Relaxed point defects in BeZnSi2P4 (I-4)

Each is one defect in a periodic cell, named by the atoms that it adds and removes. Nearby atoms may have rearranged, and its site needn't be the most stable one. Unless it was free, the lattice is the bulk crystal's, which may come from another functional.

One Be vacancy (Be7P32Si16Zn8, net moment 1.4 μB), relaxed in r2SCAN:
63
Lattice="-10.4845 0 0 0 -10.4845 0 15.7268 15.7268 10.3556" pbc="T T T"
Si -2.625 -7.861 0.018
Be -5.242 -5.242 0
Be 0 -5.242 0.001
Si -7.86 -2.624 0.018
P -3.941 -6.477 1.245
P 1.322 -6.488 1.237
P -6.543 -4.008 1.245
P -1.322 -3.997 1.237
P -3.926 -1.249 1.234
P 1.315 -1.235 1.183
P -6.559 1.249 1.234
P -1.315 1.235 1.183
Si -2.621 -5.243 2.585
Si 2.621 -5.242 2.585
Zn -5.235 -2.62 2.593
Zn 0.001 -2.59 2.558
Si -2.613 0.026 2.552
Si 2.613 -0.026 2.552
Zn -5.249 2.62 2.593
Zn -0.001 2.59 2.558
P -3.86 -3.944 3.945
P 1.376 -3.927 3.93
P -1.384 -1.29 3.922
P 3.866 -1.304 3.937
P -3.866 1.304 3.937
P 1.384 1.29 3.922
P -1.376 3.927 3.93
P 3.86 3.944 3.945
Be 2.628 -2.62 5.178
Be 7.863 -2.614 5.178
Si 0 0 5.166
Si 5.242 0 5.178
Be 2.622 2.614 5.178
Be 7.856 2.62 5.178
Si 0 5.242 5.178
Si 5.242 5.242 5.189
P 3.938 1.376 6.419
P 9.186 1.382 6.41
P 1.315 3.866 6.426
P 6.532 3.859 6.434
P 3.953 6.626 6.434
P 9.169 6.619 6.426
P 1.298 9.102 6.41
P 6.546 9.109 6.419
Si 5.217 2.629 7.803
Si 10.485 2.621 7.771
Zn 2.652 5.241 7.797
Zn 7.832 5.244 7.797
Si 5.268 7.855 7.803
Si 10.484 7.863 7.771
Zn 2.622 10.477 7.762
Zn 7.862 10.492 7.762
P 9.239 3.921 9.118
P 11.73 6.564 9.118
P 3.994 9.168 9.122
P 9.25 9.184 9.111
P 6.491 11.801 9.122
P 11.719 11.785 9.111
P 4.007 3.927 9.173
P 6.477 6.557 9.173
Si 7.866 7.867 10.337
Si 13.103 13.102 10.337
Be 10.485 5.242 10.354

Nb in place of one Si atom (Be6NbP24Si11Zn6, charge +1), loosely relaxed in r2SCAN:
48
Lattice="2.6211 -7.8634 -5.1778 2.6211 7.8634 -5.1778 7.8634 -2.6211 5.1778" pbc="T T T"
Zn 5.255 -2.632 -7.797
Zn 5.208 2.633 -7.78
P 3.74 -1.371 -6.468
P 6.727 1.344 -6.474
P 6.601 -3.91 -6.396
P 9.118 -1.306 -6.427
P 3.864 3.955 -6.413
Si 5.246 -5.255 -5.188
Be 7.907 -2.648 -5.21
Nb 5.235 -0.011 -5.158
Si 10.48 -0.014 -5.181
P 6.574 -6.618 -3.972
P 9.169 -3.883 -3.962
P 3.952 -3.898 -3.931
P 6.611 -1.505 -3.869
P 11.776 -1.388 -3.939
P 9.193 1.366 -3.937
P 3.864 1.505 -3.883
P 6.536 3.884 -3.935
P 3.947 6.626 -3.944
Si 5.301 -7.876 -2.635
Zn 7.875 -5.259 -2.593
Si 10.437 -2.615 -2.627
Zn 2.604 -0.036 -2.573
Zn 7.877 0.024 -2.574
Si 10.482 2.622 -2.585
Si 5.241 2.682 -2.553
Si 5.24 -2.684 -2.538
P 6.481 1.334 -1.254
P 9.231 -6.592 -1.241
P 6.51 -3.956 -1.217
P 4.018 -1.325 -1.241
P 9.235 -1.326 -1.24
P 1.244 1.314 -1.246
P 9.246 3.928 -1.246
Be 10.443 -5.315 0.031
Be 5.269 -5.208 0.045
Si 2.624 -2.61 -0.002
Si 7.871 -2.627 0.001
Be 0.003 -0.001 0.001
Be 5.268 -0.007 -0.01
Be 10.427 0.057 -0.028
Si 7.857 2.635 -0.024
P 9.162 -4.011 1.236
P 6.58 -1.253 1.229
P 9.128 1.268 1.237
Zn 5.259 -2.617 2.579
Si 7.862 -0.009 2.59

Nb in place of one Si atom (Be6NbP24Si11Zn6, charge -1, atomic moments summing to 1.5 μB), loosely relaxed in r2SCAN:
48
Lattice="2.6211 -7.8634 -5.1778 2.6211 7.8634 -5.1778 7.8634 -2.6211 5.1778" pbc="T T T"
Be 5.234 -0.002 -10.33
Zn 5.224 -2.617 -7.8
P 3.722 -1.406 -6.507
P 6.754 1.39 -6.496
P 6.592 -3.892 -6.4
P 9.095 -1.311 -6.434
P 3.871 3.944 -6.418
Si 5.245 -5.231 -5.184
Be 7.863 -2.633 -5.183
Nb 5.232 -0.007 -5.176
Si 10.466 -0.033 -5.183
P 6.588 -6.62 -4.003
P 9.145 -3.877 -3.987
P 3.948 -3.868 -3.944
P 11.756 -1.393 -3.924
P 9.203 1.354 -3.923
P 6.533 3.868 -3.931
P 3.965 6.627 -3.935
P 6.632 -1.495 -3.834
P 3.837 1.508 -3.845
Si 5.297 -7.822 -2.625
Zn 7.864 -5.252 -2.601
Zn 2.63 -5.245 -2.603
Si 10.427 -2.661 -2.618
Zn 2.62 0.002 -2.564
Zn 7.884 -0.012 -2.57
Si 5.196 2.674 -2.561
Si 5.283 -2.682 -2.548
P 6.486 1.341 -1.278
P 9.214 -6.599 -1.243
P 6.519 -3.957 -1.189
P 4.023 -1.344 -1.25
P 9.265 -1.326 -1.229
P 1.226 1.32 -1.217
P 9.246 3.918 -1.24
Be 10.44 -5.291 -0.008
Be 5.284 -5.232 0.033
Si 2.63 -2.616 -0.003
Si 7.894 -2.621 0
Be 5.277 -0.001 -0.038
Be 10.456 0.042 0.004
Si 7.842 2.626 -0.017
P 9.173 -4.004 1.248
P 6.58 -1.255 1.227
P 9.128 1.254 1.218
Si 7.874 -5.245 2.595
Zn 5.248 -2.621 2.581
Si 7.864 -0.009 2.591

Nb in place of one Si atom (Be6NbP24Si11Zn6, charge -3, atomic moments summing to 1.3 μB), loosely relaxed in r2SCAN:
48
Lattice="2.6211 -7.8634 -5.1778 2.6211 7.8634 -5.1778 7.8634 -2.6211 5.1778" pbc="T T T"
Zn 5.219 -2.607 -7.788
P 3.718 -1.407 -6.487
P 6.723 1.384 -6.468
P 6.586 -3.894 -6.383
P 9.091 -1.299 -6.426
P 3.875 3.954 -6.403
Si 5.239 -5.241 -5.181
Be 7.858 -2.621 -5.179
Be 13.085 -2.613 -5.156
Nb 5.225 -0.028 -5.166
Si 10.476 -0.023 -5.173
Be 7.881 2.621 -5.141
P 6.595 -6.627 -4.027
P 3.947 -3.875 -3.953
P 9.14 -3.866 -3.992
P 11.757 -1.39 -3.937
P 9.186 1.356 -3.919
P 6.539 3.865 -3.948
P 3.946 6.642 -3.931
P 6.633 -1.487 -3.845
P 3.868 1.502 -3.846
Si 5.283 -7.793 -2.615
Zn 7.867 -5.251 -2.609
Zn 2.642 -5.244 -2.589
Si 5.284 -2.679 -2.552
Si 10.442 -2.669 -2.618
Zn 2.64 0.007 -2.564
Zn 7.883 -0.027 -2.559
Si 5.197 2.686 -2.563
P 9.211 -6.605 -1.252
P 4.029 -1.354 -1.252
P 6.491 1.347 -1.28
P 9.243 3.923 -1.255
P 6.508 -3.979 -1.186
P 9.273 -1.343 -1.216
P 1.215 1.317 -1.227
Be 10.448 -5.293 -0.014
Si 7.895 -2.651 0
Si 2.642 -2.593 0.012
Be 5.288 0.002 -0.047
Be 10.477 0.033 0.012
Si 7.845 2.63 -0.021
P 9.187 -4.014 1.237
P 6.578 -1.256 1.209
P 9.136 1.25 1.204
Si 7.88 -5.248 2.595
Zn 5.234 -2.609 2.576
Si 7.855 -0.005 2.583

Nb in place of one Si atom (Be6NbP24Si11Zn6, charge -2, atomic moments summing to 1 μB), loosely relaxed in r2SCAN:
48
Lattice="2.6211 -7.8634 -5.1778 2.6211 7.8634 -5.1778 7.8634 -2.6211 5.1778" pbc="T T T"
Be 5.237 0.002 -10.327
Zn 5.22 -2.607 -7.792
P 3.706 -1.409 -6.506
P 6.724 1.378 -6.464
P 6.59 -3.882 -6.394
P 9.088 -1.307 -6.432
P 3.87 3.945 -6.408
Si 5.254 -5.221 -5.188
Be 7.857 -2.619 -5.183
Nb 5.214 -0.03 -5.185
Si 10.465 -0.036 -5.184
P 6.59 -6.622 -4.022
P 9.134 -3.874 -4
P 3.954 -3.87 -3.94
P 6.621 -1.48 -3.862
P 11.756 -1.388 -3.926
P 9.199 1.349 -3.919
P 3.867 1.495 -3.859
P 6.531 3.874 -3.935
P 3.965 6.63 -3.923
Si 5.29 -7.798 -2.609
Zn 7.86 -5.251 -2.608
Zn 2.644 -5.244 -2.591
Si 10.419 -2.666 -2.627
Zn 2.64 0.011 -2.563
Zn 7.877 -0.028 -2.574
Si 10.495 2.612 -2.578
Si 5.185 2.683 -2.564
Si 5.301 -2.68 -2.541
P 6.488 1.345 -1.291
P 9.21 -6.601 -1.246
P 6.521 -3.972 -1.174
P 4.027 -1.354 -1.247
P 9.263 -1.334 -1.227
P 1.232 1.32 -1.212
P 9.248 3.923 -1.243
Be 5.283 0.004 -0.051
Be 10.443 -5.297 -0.009
Be 5.275 -5.239 0.034
Si 2.631 -2.606 0
Si 7.901 -2.63 0.004
Be 10.465 0.029 0.011
Si 7.843 2.623 -0.027
P 6.584 -1.251 1.225
P 9.134 1.252 1.209
P 9.181 -4.008 1.252
Zn 5.242 -2.613 2.581
Si 7.875 -0.008 2.595

Nb in place of one Si atom (Be6NbP24Si11Zn6, atomic moments summing to 0.8 μB), loosely relaxed in r2SCAN:
48
Lattice="2.6211 -7.8634 -5.1778 2.6211 7.8634 -5.1778 7.8634 -2.6211 5.1778" pbc="T T T"
Be 5.243 -0.003 -10.341
Zn 5.245 -2.621 -7.797
P 3.746 -1.368 -6.502
P 6.729 1.361 -6.511
P 6.6 -3.889 -6.387
P 9.107 -1.306 -6.433
P 3.863 3.939 -6.416
Si 5.25 -5.241 -5.185
Be 7.883 -2.622 -5.188
Nb 5.239 0.001 -5.16
Si 10.475 -0.02 -5.186
Be 7.882 2.635 -5.138
P 6.587 -6.622 -3.995
P 9.154 -3.876 -3.974
P 3.943 -3.888 -3.944
P 11.761 -1.391 -3.937
P 9.197 1.359 -3.934
P 6.533 3.878 -3.934
P 3.962 6.622 -3.943
P 6.6 -1.498 -3.835
P 3.864 1.507 -3.843
Si 5.304 -7.849 -2.635
Zn 7.867 -5.255 -2.6
Zn 2.601 -5.24 -2.612
Si 10.423 -2.63 -2.622
Zn 2.616 -0.019 -2.568
Zn 7.881 0.004 -2.576
Si 10.487 2.616 -2.583
Si 5.254 -2.703 -2.539
Si 5.221 2.694 -2.547
P 6.487 1.34 -1.269
P 9.227 -6.592 -1.248
P 6.51 -3.967 -1.194
P 4.022 -1.344 -1.248
P 9.239 -1.328 -1.225
P 1.241 1.316 -1.228
P 9.247 3.924 -1.242
Be 10.455 -5.297 0.003
Si 2.625 -2.618 -0.01
Si 7.879 -2.631 0.01
Be 5.275 -0.005 -0.031
Be 10.442 0.038 -0.004
Si 7.849 2.632 -0.021
P 9.172 -4.014 1.243
P 6.578 -1.252 1.229
P 9.131 1.264 1.23
Zn 5.254 -2.62 2.58
Si 7.87 -0.011 2.59

Nb in place of one Si atom (Be6NbP24Si11Zn6, charge +1), relaxed in HSE06:
48
Lattice="2.6211 -7.8634 -5.1778 2.6211 7.8634 -5.1778 7.8634 -2.6211 5.1778" pbc="T T T"
Zn 5.265 -2.625 -7.791
Zn 5.211 2.617 -7.777
P 6.611 -3.916 -6.389
P 3.74 -1.354 -6.441
P 9.111 -1.303 -6.425
P 6.73 1.331 -6.446
P 3.858 3.954 -6.41
Si 5.247 -5.255 -5.183
Be 7.907 -2.645 -5.213
Nb 5.232 -0.004 -5.155
Si 10.478 -0.014 -5.183
P 6.57 -6.631 -3.978
P 9.169 -3.872 -3.965
P 3.952 6.641 -3.952
P 3.95 -3.892 -3.935
P 6.589 -1.508 -3.896
P 11.769 -1.4 -3.95
P 9.198 1.377 -3.948
P 3.876 1.513 -3.909
P 6.526 3.879 -3.94
Si 5.295 -7.872 -2.629
Zn 7.874 -5.262 -2.59
Si 10.439 -2.615 -2.623
Zn 2.618 -0.035 -2.582
Zn 7.88 0.02 -2.586
Si 10.483 2.621 -2.585
Si 5.242 2.675 -2.555
Si 5.237 -2.685 -2.542
P 6.477 1.334 -1.25
P 9.241 -6.597 -1.236
P 6.499 -3.948 -1.207
P 4.025 -1.332 -1.236
P 9.239 -1.331 -1.233
P 1.245 1.317 -1.241
P 9.254 3.918 -1.235
Be 10.441 -5.315 0.033
Be 5.266 -5.203 0.05
Si 2.619 -2.609 -0.004
Si 7.868 -2.626 0.006
Be 0.003 0.002 -0.003
Be 5.265 -0.005 -0.014
Be 10.42 0.061 -0.031
Si 7.853 2.634 -0.018
P 9.159 -4.019 1.23
P 6.581 -1.239 1.222
P 9.128 1.266 1.237
Zn 5.267 -2.622 2.578
Si 7.867 -0.011 2.589

Nb in place of one Si atom (Be6NbP24Si11Zn6, atomic moments summing to 0.8 μB), relaxed in HSE06:
48
Lattice="2.6211 -7.8634 -5.1778 2.6211 7.8634 -5.1778 7.8634 -2.6211 5.1778" pbc="T T T"
Be 5.241 0.001 -10.348
Zn 5.253 -2.62 -7.794
Zn 5.229 2.609 -7.786
P 3.75 -1.358 -6.482
P 6.731 1.345 -6.487
P 6.61 -3.899 -6.38
P 9.101 -1.298 -6.428
P 3.861 3.943 -6.412
Si 5.247 -5.243 -5.183
Be 7.876 -2.616 -5.192
Nb 5.229 0.009 -5.162
Si 10.476 -0.018 -5.186
Be 7.88 2.633 -5.137
P 6.581 -6.631 -4
P 9.153 -3.86 -3.98
P 3.964 6.636 -3.952
P 3.946 -3.879 -3.946
P 6.577 -1.494 -3.864
P 11.755 -1.401 -3.947
P 9.196 1.364 -3.94
P 3.875 1.513 -3.865
P 6.526 3.87 -3.94
Si 5.299 -7.848 -2.633
Zn 7.87 -5.258 -2.598
Si 10.429 -2.634 -2.618
Zn 2.629 -0.02 -2.575
Zn 7.879 -0.006 -2.577
Si 10.486 2.612 -2.584
Si 5.254 -2.697 -2.542
Si 5.223 2.687 -2.549
P 6.482 1.344 -1.259
P 9.24 -6.594 -1.239
P 6.497 -3.963 -1.188
P 4.029 -1.348 -1.238
P 9.249 -1.336 -1.217
P 1.237 1.318 -1.228
P 9.255 3.915 -1.234
Be 10.457 -5.292 0.007
Si 2.622 -2.616 -0.007
Si 7.873 -2.631 0.011
Be 5.273 -0.002 -0.03
Be 10.443 0.039 -0.007
Si 7.848 2.634 -0.014
P 9.166 -4.02 1.238
P 6.581 -1.24 1.223
P 9.133 1.257 1.225
Zn 5.259 -2.623 2.579
Si 7.871 -0.01 2.589

Nb in place of one Si atom (Be6NbP24Si11Zn6, charge -1, atomic moments summing to 1.5 μB), relaxed in HSE06:
48
Lattice="2.6211 -7.8634 -5.1778 2.6211 7.8634 -5.1778 7.8634 -2.6211 5.1778" pbc="T T T"
Be 5.235 0 -10.335
Zn 5.228 -2.615 -7.795
P 3.721 -1.394 -6.489
P 6.756 1.376 -6.469
P 6.601 -3.898 -6.391
P 9.086 -1.302 -6.428
P 3.869 3.949 -6.411
Si 5.24 -5.232 -5.184
Be 7.856 -2.628 -5.183
Nb 5.225 -0.006 -5.176
Si 10.469 -0.035 -5.18
P 6.58 -6.63 -4.01
P 9.145 -3.861 -3.996
P 3.951 -3.858 -3.949
P 6.615 -1.493 -3.858
P 11.756 -1.405 -3.929
P 9.203 1.359 -3.932
P 3.848 1.514 -3.869
P 6.524 3.859 -3.939
P 3.968 6.641 -3.942
Si 5.291 -7.817 -2.62
Zn 2.64 -5.257 -2.597
Zn 7.867 -5.255 -2.6
Si 5.285 -2.678 -2.553
Si 10.43 -2.663 -2.614
Zn 2.633 0 -2.574
Zn 7.887 -0.026 -2.574
Si 10.492 2.614 -2.583
Si 5.193 2.671 -2.564
P 6.479 1.342 -1.277
P 9.225 -6.604 -1.233
P 6.509 -3.953 -1.181
P 4.035 -1.346 -1.245
P 9.276 -1.334 -1.215
P 1.223 1.319 -1.216
P 9.252 3.91 -1.232
Be 10.442 -5.284 -0.009
Be 5.283 -5.233 0.033
Si 2.631 -2.611 -0.003
Si 7.889 -2.62 0.006
Be 5.276 0.004 -0.039
Be 10.459 0.045 0.005
Si 7.836 2.627 -0.015
P 9.166 -4.013 1.243
P 6.58 -1.241 1.223
P 9.126 1.249 1.21
Zn 5.25 -2.625 2.581
Si 7.867 -0.008 2.59

Nb in place of one Si atom (Be6NbP24Si11Zn6, charge -3), relaxed in HSE06:
48
Lattice="2.6211 -7.8634 -5.1778 2.6211 7.8634 -5.1778 7.8634 -2.6211 5.1778" pbc="T T T"
Be 5.239 0.018 -10.31
Zn 5.234 -2.609 -7.788
P 3.692 -1.42 -6.507
P 6.602 -3.882 -6.388
P 9.086 -1.276 -6.409
P 6.74 1.391 -6.413
P 3.885 3.973 -6.372
Nb 5.218 -0.05 -5.261
Si 5.25 -5.205 -5.173
Be 7.839 -2.583 -5.181
Si 10.482 -0.029 -5.157
Be 2.649 2.638 -5.144
P 6.599 -6.623 -4.033
P 9.121 -3.828 -4.019
P 3.967 -3.83 -3.93
P 6.596 -1.434 -3.883
P 11.776 -1.394 -3.9
P 9.21 1.37 -3.911
P 3.933 1.452 -3.891
P 6.529 3.868 -3.921
P 3.976 6.669 -3.908
Si 5.303 -7.766 -2.587
Zn 2.668 -5.227 -2.556
Zn 7.87 -5.238 -2.607
Si 10.412 -2.663 -2.619
Zn 2.665 0.041 -2.557
Zn 7.896 -0.04 -2.563
Si 10.504 2.619 -2.555
Si 5.183 2.661 -2.558
Zn 7.863 5.258 -2.571
Si 5.315 -2.628 -2.538
P 6.504 1.352 -1.281
P 9.22 -6.586 -1.225
P 6.519 -3.948 -1.167
P 4.045 -1.331 -1.229
P 9.298 -1.334 -1.201
P 1.22 1.339 -1.2
P 9.257 3.917 -1.213
Be 10.442 -5.279 0.014
Si 2.656 -2.574 0.033
Si 7.898 -2.613 0.02
Be 5.297 0.023 -0.043
Si 7.842 2.62 0.012
Be 5.293 -5.214 0.051
P 6.583 -1.227 1.235
P 9.162 1.228 1.201
P 9.178 -3.999 1.267
Si 7.878 0.01 2.604

Nb in place of one Si atom (Be6NbP24Si11Zn6, charge -2, atomic moments summing to 0.9 μB), relaxed in HSE06:
48
Lattice="2.6211 -7.8634 -5.1778 2.6211 7.8634 -5.1778 7.8634 -2.6211 5.1778" pbc="T T T"
Be 5.236 0.004 -10.332
Zn 5.224 -2.602 -7.786
P 3.704 -1.399 -6.487
P 6.599 -3.887 -6.385
P 9.079 -1.297 -6.426
P 6.729 1.365 -6.437
P 3.869 3.95 -6.405
Si 5.249 -5.223 -5.186
Be 7.847 -2.612 -5.182
Nb 5.206 -0.03 -5.188
Si 10.467 -0.04 -5.18
Be 7.895 2.624 -5.142
P 6.583 -6.635 -4.029
P 9.129 -3.86 -4.009
P 3.957 -3.858 -3.945
P 6.602 -1.478 -3.884
P 11.754 -1.402 -3.927
P 9.202 1.354 -3.927
P 3.878 1.503 -3.885
P 6.521 3.863 -3.942
P 3.969 6.647 -3.931
Si 5.283 -7.791 -2.603
Zn 2.657 -5.257 -2.585
Zn 7.863 -5.258 -2.608
Si 10.421 -2.674 -2.623
Zn 2.656 0.012 -2.573
Zn 7.881 -0.043 -2.58
Si 10.494 2.611 -2.579
Si 5.179 2.678 -2.568
Si 5.305 -2.678 -2.548
P 6.484 1.347 -1.291
P 9.22 -6.606 -1.234
P 6.51 -3.97 -1.168
P 4.041 -1.356 -1.242
P 9.277 -1.342 -1.214
P 1.228 1.321 -1.213
P 9.252 3.914 -1.233
Be 5.284 0.008 -0.052
Be 10.442 -5.289 -0.008
Si 2.632 -2.602 0
Si 7.896 -2.63 0.004
Be 10.467 0.034 0.011
Si 7.836 2.623 -0.019
P 9.175 -4.012 1.248
P 6.586 -1.24 1.22
P 9.134 1.247 1.204
Zn 5.243 -2.617 2.581
Si 7.875 -0.005 2.593

Te in place of one P atom (Be6P23Si12TeZn6, charge -1), loosely relaxed in r2SCAN:
48
Lattice="2.6211 -7.8634 -5.1778 2.6211 7.8634 -5.1778 7.8634 -2.6211 5.1778" pbc="T T T"
Si 7.849 -0.01 -7.76
Zn 5.222 2.612 -7.789
Zn 5.244 -2.613 -7.737
P 6.629 -3.922 -6.414
P 3.855 -1.313 -6.384
P 9.109 -1.29 -6.42
P 6.593 1.29 -6.428
P 3.843 3.938 -6.441
Be 2.671 -7.816 -5.195
Si 5.262 -5.229 -5.194
Be 2.629 -2.622 -5.155
Be 7.847 -2.603 -5.195
Si 5.212 -0.003 -5.176
Be 7.842 2.617 -5.18
P 6.519 -1.406 -3.979
P 11.77 -1.373 -3.977
P 3.879 1.378 -4.001
P 9.191 1.382 -3.965
P 6.509 3.878 -3.973
P 6.519 -6.627 -3.925
P 3.954 -3.882 -3.939
P 9.092 -3.814 -3.933
P 3.947 6.611 -3.949
Zn 7.967 -0.146 -2.699
Si 5.132 2.668 -2.689
Zn 7.862 -5.245 -2.592
Si 10.52 -2.697 -2.645
Si 5.249 -2.634 -2.592
Zn 2.615 0.003 -2.613
Zn 7.844 5.207 -2.574
P 9.26 -6.554 -1.253
P 9.288 -1.364 -1.254
P 3.976 -1.34 -1.266
P 9.325 3.996 -1.267
P 6.48 -3.928 -1.232
P 1.281 1.343 -1.246
Te 6.574 1.371 -1.18
Si 7.876 -7.841 -0.016
Si 2.593 -2.621 -0.028
Si 7.872 -2.615 -0.013
Be 10.453 -0.002 -0.037
Be 5.156 -0.118 0.081
Si 8.526 3.291 0.717
P 9.156 -4.004 1.228
P 6.568 -1.284 1.275
P 9.215 1.201 1.264
Si 7.848 -5.223 2.588
Si 7.886 0.008 2.588

Te in place of one P atom (Be6P23Si12TeZn6, charge -3), loosely relaxed in r2SCAN:
48
Lattice="2.6211 -7.8634 -5.1778 2.6211 7.8634 -5.1778 7.8634 -2.6211 5.1778" pbc="T T T"
Si 7.875 -0.041 -7.751
Zn 5.207 2.585 -7.764
Zn 5.246 -2.63 -7.711
P 6.639 -3.949 -6.418
P 3.817 -1.335 -6.384
P 9.125 -1.315 -6.402
P 6.593 1.246 -6.414
P 3.843 3.916 -6.419
Be 7.866 -2.641 -5.207
Be 7.864 2.599 -5.184
Si 5.219 5.224 -5.188
Si 5.288 -5.196 -5.135
Si 5.188 -0.056 -5.15
P 6.54 -1.468 -4.014
P 11.776 -1.41 -3.97
P 3.86 1.377 -4.023
P 9.201 1.377 -3.955
P 6.544 3.858 -3.988
P 6.52 -6.662 -3.931
P 3.896 -3.882 -3.928
P 9.086 -3.864 -3.943
P 3.953 6.579 -3.926
Zn 7.97 -0.184 -2.734
Si 5.092 2.697 -2.74
Zn 7.84 -5.27 -2.587
Si 5.25 -2.655 -2.608
Si 10.491 -2.717 -2.644
Zn 2.614 0.004 -2.608
Zn 7.865 5.19 -2.561
P 9.257 -6.571 -1.256
P 3.965 -1.363 -1.284
P 9.279 -1.372 -1.272
P 6.485 -3.934 -1.236
Te 6.517 1.322 -1.244
P 1.3 1.353 -1.223
P 9.34 3.963 -1.244
Si 7.886 -7.858 0.009
Be 10.458 -5.257 0.038
Si 7.877 -2.606 0.008
Be 0.073 0.029 -0.005
Be 10.446 -0.01 -0.04
Be 5.117 -0.142 0.081
Si 8.536 3.262 0.762
P 9.174 -4.026 1.216
P 6.539 -1.273 1.272
P 9.225 1.175 1.27
Si 7.883 -5.235 2.591
Si 7.887 0.001 2.596

Te in place of one P atom (Be6P23Si12TeZn6, charge -2, atomic moments summing to 0.3 μB), loosely relaxed in r2SCAN:
48
Lattice="2.6211 -7.8634 -5.1778 2.6211 7.8634 -5.1778 7.8634 -2.6211 5.1778" pbc="T T T"
Si 7.859 -0.016 -7.758
Zn 5.212 2.606 -7.774
Zn 5.242 -2.617 -7.722
P 6.635 -3.931 -6.417
P 3.832 -1.315 -6.387
P 9.114 -1.293 -6.412
P 6.593 1.276 -6.419
P 3.838 3.934 -6.431
Be 2.679 -7.818 -5.188
Si 5.275 -5.202 -5.161
Be 2.608 -2.622 -5.151
Be 7.856 -2.616 -5.201
Si 5.197 -0.022 -5.164
Be 7.851 2.618 -5.183
Si 5.215 5.242 -5.203
P 6.527 -1.43 -4
P 11.772 -1.382 -3.974
P 3.868 1.386 -4.011
P 9.196 1.388 -3.962
P 6.522 3.877 -3.983
P 6.52 -6.637 -3.929
P 3.917 -3.874 -3.935
P 9.091 -3.831 -3.941
P 3.948 6.6 -3.938
Zn 7.965 -0.155 -2.722
Si 5.118 2.684 -2.71
Zn 7.85 -5.247 -2.591
Si 10.501 -2.694 -2.644
Si 5.247 -2.639 -2.603
Zn 2.612 0.011 -2.611
Zn 7.849 5.208 -2.57
P 9.256 -6.556 -1.258
P 9.278 -1.356 -1.265
P 3.971 -1.344 -1.278
P 9.329 3.988 -1.258
P 6.483 -3.92 -1.233
P 1.29 1.359 -1.232
Te 6.558 1.353 -1.204
Si 7.88 -7.842 -0.005
Si 7.874 -2.601 0.001
Be 10.447 0 -0.038
Be 5.136 -0.12 0.077
Si 8.534 3.287 0.738
P 9.165 -4.008 1.22
P 6.548 -1.27 1.271
P 9.218 1.196 1.265
Si 7.864 -5.219 2.588
Si 7.885 0.01 2.588

Te in place of one P atom (Be12P47Si24TeZn12, charge +1), relaxed in r2SCAN:
96
Lattice="-7.8634 -7.8634 -5.1778 7.8634 -7.8634 -5.1778 5.2423 -5.2423 10.3556" pbc="T T T"
Zn -0.001 -13.099 -7.768
P 1.379 -14.417 -6.423
P -1.374 -11.776 -6.418
P 3.866 -11.772 -6.413
Si 0.005 -15.712 -5.2
Be 2.623 -13.102 -5.19
Si 5.239 -10.484 -5.169
Si -0.002 -10.447 -5.209
Be -2.631 -7.866 -5.168
Be 2.629 -7.858 -5.174
P -1.357 -14.357 -3.983
P 3.982 -14.334 -3.969
P 1.299 -11.82 -3.975
P 6.547 -11.86 -3.937
P -6.537 -9.106 -3.933
P -1.296 -9.1 -3.936
P 3.943 -9.106 -3.934
P -3.942 -6.614 -3.932
P 1.296 -6.624 -3.942
P 6.547 -6.622 -3.935
Zn 2.809 -15.912 -2.774
Si -0.147 -12.97 -2.745
Si 5.266 -13.106 -2.583
Zn -2.648 -10.459 -2.603
Zn 2.614 -10.467 -2.584
Zn 7.867 -10.48 -2.591
Si -5.244 -7.855 -2.593
Si 0.007 -7.864 -2.591
Si 5.239 -7.861 -2.592
Zn 2.598 -5.261 -2.572
Zn -2.628 -5.236 -2.583
Te 1.254 -14.448 -1.258
P 4.039 -11.761 -1.253
P -1.236 -6.562 -1.255
P 4.041 -17.086 -1.224
P 6.496 -14.402 -1.235
P -1.283 -11.78 -1.237
P -4.007 -9.151 -1.239
P 1.245 -9.161 -1.237
P 6.496 -9.146 -1.246
P 3.981 -6.576 -1.249
P 1.237 -3.921 -1.235
Be 5.262 -15.727 0
Si 7.874 -13.104 0.001
Be 0.009 -10.481 -0.008
Be 5.268 -10.451 0.005
Si -2.595 -7.868 -0.026
Si 2.618 -7.865 0.002
Be 0 -5.247 0
Be 5.207 -5.231 -0.034
Si 2.611 -2.624 0
Be 0.005 -0.004 0.003
Si 2.783 -12.978 0.14
P 6.572 -16.973 1.249
P 9.165 -14.474 1.25
P -3.916 -11.728 1.244
P 6.569 -11.721 1.235
P 9.136 -9.272 1.209
P -1.308 -9.241 1.24
P 3.917 -9.239 1.246
P 1.323 -6.487 1.238
P 3.912 -3.996 1.237
P 1.336 -17.003 1.277
P 3.967 -14.493 1.283
P 1.33 -11.703 1.275
Si 2.616 -15.722 2.609
Si 7.867 -15.722 2.588
Zn 0.013 -13.12 2.595
Zn 5.267 -13.075 2.613
Zn 10.491 -13.104 2.591
Si -2.585 -10.51 2.586
Si 2.622 -10.455 2.621
Si 7.858 -10.495 2.599
Zn 0.009 -7.857 2.589
Zn 5.227 -7.86 2.598
Si 2.62 -5.248 2.582
P 1.374 -14.432 3.949
P 6.635 -14.409 3.93
P -1.355 -11.801 3.94
P 3.845 -11.791 3.947
P 9.114 -11.783 3.937
P 6.576 -9.218 3.94
P 3.856 -6.544 3.94
P 1.377 -3.951 3.923
P 1.372 -9.17 3.957
Si 0.003 -10.485 5.182
Si 5.213 -10.51 5.189
Si 10.487 -10.502 5.181
Be 2.619 -7.856 5.193
Si 5.222 -5.252 5.172
Be 2.625 -2.636 5.157
Be 7.72 -8.026 5.328
P 3.937 -9.108 6.426
P 6.512 -6.619 6.447
Si 5.219 -7.869 7.791
P 3.988 -6.564 9.129
